Monoclinic La4Se3SPo2 from first principles

This crystal was derived from La2S2Po (P-3m1; itself a constructed crystal) by replacing 75% of the S by Se in an ordered pattern.

How was it computed?
Structure relaxed by PBEsol in our DFT code. Also run on that structure: the hybrid HSE06 (VASP).

Computing times, on virtual CPUs of a shared AMD EPYC server
Method | k-points | One run
PBEsol (our DFT code) | 5×5×5 | 4.3 min on 1 CPU
r2SCAN (our DFT code) | 5×5×5 | 2.4 min on 2 CPUs
HSE06 (VASP) | 3×3×3 | not given
Hartree-Fock (our DFT code) | 3×3×3 | 9.3 min on 4 CPUs
One run is the wall time to compute the 10-atom cell from scratch, at fixed geometry with those k-points, plus any analysis of its bands, orbitals and charges, which differs between methods.

The formation energy's elemental references include the S8 molecule. Spin-orbit coupling splits the 6p bands of Po by 2 eV or more, so the gaps, masses and densities of states of a method without it are rough.

Where are the atoms?
The crystal is monoclinic (Cm). Its primitive cell in JSON:
{"lattice_angstrom": [[-4.823, 0.0, 0.0], [0.0, 8.3733, -0.0008], [-2.4115, -4.1859, -7.8578]], "species": ["Se", "Se", "Se", "S", "La", "La", "La", "La", "Po", "Po"], "fractional": [[0.3207, 0.0138, 0.3586], [0.6815, 0.9851, 0.637], [0.1798, 0.4864, 0.6404], [0.8183, 0.5143, 0.3633], [0.1303, 0.2008, 0.7394], [0.633, 0.7026, 0.7341], [0.8692, 0.7889, 0.2616], [0.3675, 0.3072, 0.2649], [0.9993, 0.0019, 0.0015], [0.5004, 0.4989, 0.9993]]}

What is known of its stability?
At 0 K, PBEsol finds no imaginary vibration at the zone centre. Its PBEsol energy of mixing from La2S2Po and La2Se2Po in the P-3m1 structure is +6 meV/atom.

What does the calculation predict?
Property | PBEsol | HSE06
Band gap (eV) | 1.48 | 2.18
Formation energy (eV/atom) | −1.805 | n/a
Volume per atom (Å³) | 31.74 | n/a
Mean static permittivity | 17.1 | n/a

In PBEsol the gap is indirect; the valence edge is mainly Se p and Po p; the conduction edge is mainly La d. Hartree-Fock typically makes a semiconductor's gap 5.9 eV too wide. Hartree-Fock in our DFT code disagrees on the band gap, giving 7.44 eV.